Relaxed surfaces of ScAlIr2 (Fm-3m)

Miller indices refer to the conventional cell with roughly a = 6.2 Å. A slab's termination, or an adsorbate's site, needn't be the most stable one. Unless it was free, the lattice is the bulk crystal's, which may come from another functional.

A (110) slab (7 Al, 14 Ir and 7 Sc atoms), relaxed in PBEsol:
28
Lattice="4.3648 0 0 0 6.1727 0 0 0 27.9943" pbc="T T F"
Sc 0 0 7.241
Al 0 3.086 7.42
Ir 2.182 1.656 7.57
Ir 2.182 4.517 7.57
Al 2.182 0 9.555
Ir 0 1.504 9.611
Ir 0 4.669 9.611
Sc 2.182 3.086 9.669
Sc 0 0 11.798
Ir 2.182 1.533 11.831
Al 0 3.086 11.795
Ir 2.182 4.64 11.831
Al 2.182 0 13.997
Ir 0 1.542 13.997
Sc 2.182 3.086 13.997
Ir 0 4.63 13.997
Sc 0 0 16.196
Ir 2.182 1.533 16.163
Al 0 3.086 16.2
Ir 2.182 4.64 16.163
Sc 2.182 3.086 18.326
Al 2.182 0 18.439
Ir 0 1.504 18.383
Ir 0 4.669 18.383
Ir 2.182 1.656 20.424
Ir 2.182 4.517 20.424
Al 0 3.086 20.574
Sc 0 0 20.753

A (100) slab (10 Al, 20 Ir and 10 Sc atoms), relaxed in PBEsol:
40
Lattice="6.1727 0 0 0 6.1727 0 0 0 30.3317" pbc="T T F"
Ir 1.543 1.543 7.71
Ir 1.543 4.63 7.71
Sc 6.058 0 8.807
Sc 3.201 3.086 8.807
Al 3.008 0 9.067
Al 0.078 3.086 9.067
Ir 1.543 1.543 10.544
Ir 4.63 1.543 10.491
Ir 1.543 4.63 10.544
Ir 4.63 4.63 10.491
Al 6.161 0 12.047
Al 3.098 3.086 12.047
Sc 3.091 0 12.078
Sc 6.168 3.086 12.078
Ir 1.543 1.543 13.619
Ir 4.63 1.543 13.624
Ir 1.543 4.63 13.619
Ir 4.63 4.63 13.624
Sc 0.001 0 15.166
Al 3.091 0 15.166
Sc 3.086 3.086 15.166
Al 6.168 3.086 15.166
Ir 1.543 1.543 16.712
Ir 4.63 1.543 16.708
Ir 1.543 4.63 16.712
Ir 4.63 4.63 16.708
Sc 3.091 0 18.254
Al 6.161 0 18.285
Al 3.098 3.086 18.285
Sc 6.168 3.086 18.254
Ir 1.543 1.543 19.787
Ir 4.63 1.543 19.841
Ir 1.543 4.63 19.787
Ir 4.63 4.63 19.841
Al 3.008 0 21.265
Al 0.078 3.086 21.265
Sc 6.058 0 21.525
Sc 3.201 3.086 21.525
Ir 1.543 1.543 22.622
Ir 1.543 4.63 22.622

A (331) slab (16 Al, 32 Ir and 16 Sc atoms), relaxed in PBEsol:
64
Lattice="8.7295 0 0 2.1824 9.5128 0 0 0 26.2289" pbc="T T F"
Sc 2.183 9.39 7.512
Ir 8.774 7.865 8.047
Ir 4.31 7.873 8.051
Al 2.181 6.461 8.171
Al 6.542 6.488 8.175
Sc 2.181 3.444 8.638
Sc 6.544 3.458 8.606
Ir 4.356 5.089 8.635
Ir 8.731 5.077 8.609
Ir 8.727 1.941 9.239
Ir 4.364 1.956 9.348
Al 2.198 0.492 9.513
Al 6.53 0.492 9.507
Ir 6.548 8.577 9.843
Ir 2.18 8.518 9.984
Sc 4.377 7.001 10.363
Sc 8.717 6.992 10.357
Ir 6.548 5.425 10.619
Ir 2.181 5.444 10.654
Al 4.36 3.98 10.94
Al 8.734 3.991 10.928
Ir 2.168 2.524 11.295
Ir 6.56 2.527 11.277
Sc 4.362 1.001 11.687
Sc 8.731 1.02 11.682
Ir 4.352 9.032 12.074
Ir 8.742 9.028 12.063
Al 2.183 7.483 12.442
Al 6.547 7.517 12.373
Ir 4.367 5.993 12.799
Ir 8.728 5.988 12.799
Sc 2.183 4.501 13.125
Sc 6.547 4.511 13.104
Ir 4.362 3.019 13.429
Ir 8.731 3.024 13.43
Al 6.547 1.529 13.787
Al 2.183 1.495 13.855
Ir 6.56 9.493 14.154
Ir 10.9 9.497 14.166
Sc 4.367 8.011 14.541
Sc 8.728 7.993 14.547
Ir 6.562 6.489 14.934
Ir 2.169 6.485 14.952
Al 4.37 5.032 15.289
Al 8.725 5.021 15.301
Ir 2.181 3.587 15.61
Ir 6.549 3.568 15.575
Sc 4.353 2.011 15.866
Sc 8.742 2.02 15.872
Ir 6.55 0.494 16.245
Ir 2.181 0.436 16.386
Al 2.2 8.52 16.722
Al 6.532 8.521 16.716
Ir 4.366 7.056 16.881
Ir 8.732 7.072 16.99
Ir 4.374 3.923 17.594
Ir 8.728 3.935 17.62
Sc 2.186 5.554 17.623
Sc 6.548 5.568 17.591
Al 2.188 2.524 18.054
Al 6.549 2.551 18.058
Ir 4.419 1.139 18.178
Ir 8.685 1.147 18.182
Sc 8.729 9.135 18.717

A (210) slab (16 Al, 32 Ir and 16 Sc atoms), relaxed in PBEsol:
64
Lattice="6.1727 0 0 0 13.8026 0 0 0 25.942" pbc="T T F"
Sc 0 13.705 7.427
Al 3.086 13.649 7.63
Ir 1.6 11.784 8.272
Ir 4.573 11.784 8.272
Ir 1.468 4.977 8.399
Ir 4.705 4.977 8.399
Sc 3.086 2.963 8.58
Sc 0 9.573 8.575
Al 3.086 9.692 8.749
Al 0 2.915 8.874
Ir 1.53 0.836 9.42
Ir 4.643 0.836 9.42
Ir 1.653 7.655 9.485
Ir 4.52 7.655 9.485
Al 0 12.47 10.177
Sc 0 5.638 10.306
Al 3.086 5.566 10.265
Sc 3.086 12.478 10.26
Ir 1.505 10.355 10.828
Ir 4.667 10.355 10.828
Ir 1.578 3.479 10.903
Ir 4.594 3.479 10.903
Al 3.086 1.411 11.546
Al 0 8.283 11.473
Sc 3.086 8.303 11.532
Sc 0 1.418 11.556
Ir 1.531 13.137 12.299
Ir 4.641 13.137 12.299
Ir 1.566 6.221 12.358
Ir 4.606 6.221 12.358
Sc 0 11.038 12.926
Al 3.086 11.026 12.944
Sc 3.086 4.145 13.016
Al 0 4.157 12.998
Ir 1.555 2.045 13.643
Ir 4.618 2.045 13.643
Ir 1.52 8.962 13.584
Ir 4.653 8.962 13.584
Sc 0 6.88 14.41
Al 0 13.772 14.396
Sc 3.086 13.764 14.386
Al 3.086 6.9 14.469
Ir 1.508 11.703 15.039
Ir 4.665 11.703 15.039
Ir 1.581 4.827 15.114
Ir 4.592 4.827 15.114
Sc 3.086 9.545 15.636
Sc 0 2.705 15.682
Al 0 9.616 15.677
Al 3.086 2.713 15.765
Ir 1.556 0.544 16.522
Ir 4.616 0.544 16.522
Ir 1.433 7.528 16.458
Ir 4.739 7.528 16.458
Al 3.086 12.268 17.068
Al 0 5.491 17.193
Sc 3.086 5.61 17.367
Sc 0 12.22 17.362
Ir 1.619 10.206 17.543
Ir 4.554 10.206 17.543
Ir 1.486 3.399 17.67
Ir 4.686 3.399 17.67
Al 0 1.533 18.312
Sc 3.086 1.478 18.515
